Relaxed surfaces of MoC (P213)

Miller indices refer to the conventional cell with roughly a = 4.3 Å. A slab's termination, or an adsorbate's site, needn't be the most stable one. Unless it was free, the lattice is the bulk crystal's, which may come from another functional.

A (100) slab (24 C and 24 Mo atoms), relaxed in r2SCAN with the first 20 atoms held:
48
Lattice="6.171 0 0 0 6.171 0 0 0 27.6707" pbc="T T F"
Mo 0.858 0 11.654
C 3.086 0.949 11.718
Mo 3.943 3.086 11.654
C 0 4.035 11.718
C 5.578 1.543 12.558
Mo 1.543 2.4 12.623
C 2.492 4.628 12.558
Mo 4.628 5.486 12.623
Mo 3.771 1.543 13.835
Mo 0.685 4.628 13.835
C 1.543 0.593 13.9
C 4.628 3.679 13.9
C 5.222 0 14.739
C 2.136 3.086 14.739
Mo 0 2.228 14.804
Mo 3.086 5.313 14.804
Mo 0.858 0 16.017
Mo 3.943 3.086 16.017
C 3.086 0.949 16.082
C 0 4.035 16.082
C 2.502 1.403 7.29
C 5.641 4.437 7.408
C 5.599 1.396 7.524
C 2.516 4.481 7.504
Mo 0.921 2.986 7.648
Mo 3.93 2.835 7.654
Mo 4.123 5.946 7.653
Mo 1.08 6.154 7.652
C 4.143 5.919 9.472
Mo 5.718 1.538 9.581
C 4.026 2.896 9.614
Mo 2.358 4.336 9.57
C 1.032 6.059 9.614
C 1.042 2.844 9.738
Mo 5.679 4.422 9.767
C 5.705 1.594 16.782
Mo 4.645 5.707 16.777
Mo 1.42 2.806 17.07
C 2.441 4.767 17.185
Mo 2.78 0.506 18.373
Mo 3.721 3.898 18.644
Mo 0.465 5.105 18.629
Mo 5.427 1.445 18.74
C 4.602 5.66 18.969
C 0.266 3.212 19.053
C 3.652 2.105 19.532
C 1.059 0.495 19.737
Mo 1.695 2.285 20.009

A (100) slab (12 C and 12 Mo atoms), relaxed in r2SCAN with the first 8 atoms held:
24
Lattice="4.3636 0 0 0 4.3636 0 0 0 26.8316" pbc="T T F"
C 2.853 0.671 11.654
Mo 3.757 2.788 11.718
Mo 1.575 3.757 12.931
C 0.671 1.51 12.996
C 3.692 3.692 13.835
Mo 2.788 1.575 13.9
Mo 0.606 0.606 15.113
C 1.51 2.853 15.178
Mo 3.98 2.264 7.351
C 3.333 0.191 7.637
Mo 1.475 3.812 8.43
C 0.936 1.552 8.617
C 3.638 3.855 8.905
Mo 2.816 1.818 9.478
Mo 0.62 0.618 10.669
C 1.442 2.939 10.729
C 2.922 0.758 16.102
Mo 3.744 2.8 16.163
Mo 1.548 4 17.354
C 0.725 1.673 17.927
C 3.428 3.733 18.215
Mo 2.888 1.63 18.401
C 1.03 2.372 19.195
Mo 0.384 0.083 19.481

A (201) slab (24 C and 24 Mo atoms), relaxed in r2SCAN with the first 18 atoms held:
48
Lattice="4.3636 0 0 0 9.7573 0 0 0 26.664" pbc="T T F"
C 0.671 7.881 11.193
C 2.853 1.876 11.568
C 1.51 4.203 11.793
Mo 2.788 7.535 12.031
Mo 1.575 0.162 12.14
Mo 3.757 3.741 12.573
Mo 0.606 6.126 12.682
C 3.692 9.457 12.919
C 0.671 2.027 13.144
C 2.853 5.779 13.52
C 1.51 8.106 13.745
Mo 2.788 1.68 13.982
Mo 1.575 4.065 14.091
Mo 3.757 7.644 14.524
Mo 0.606 0.271 14.633
C 3.692 3.603 14.871
C 0.671 5.929 15.096
C 2.853 9.682 15.471
C 1.197 9.291 7.154
Mo 3.358 9.356 7.426
C 1.16 6.175 8.073
C 3.327 1.346 8.21
Mo 3.338 6.206 8.349
Mo 1.191 1.288 8.374
Mo 1.149 8.041 8.848
C 1.085 3.238 8.969
C 3.341 8.076 9.027
Mo 3.25 2.991 9.44
Mo 1.147 4.963 9.824
C 3.301 5.137 9.936
C 1.313 0.366 10.074
Mo 3.659 9.549 10.385
Mo 0.895 2.373 10.992
Mo 3.077 5.433 15.672
Mo 1.477 8.014 16.279
C 3.495 7.439 16.59
C 1.119 2.669 16.728
Mo 3.328 2.843 16.84
Mo 1.068 4.815 17.224
C 1.159 9.487 17.637
C 3.266 4.568 17.695
Mo 3.331 9.522 17.816
Mo 1.156 1.6 18.315
Mo 3.373 6.518 18.29
C 1.145 6.46 18.454
C 3.342 1.63 18.591
Mo 1.176 8.207 19.238
C 3.379 8.272 19.51
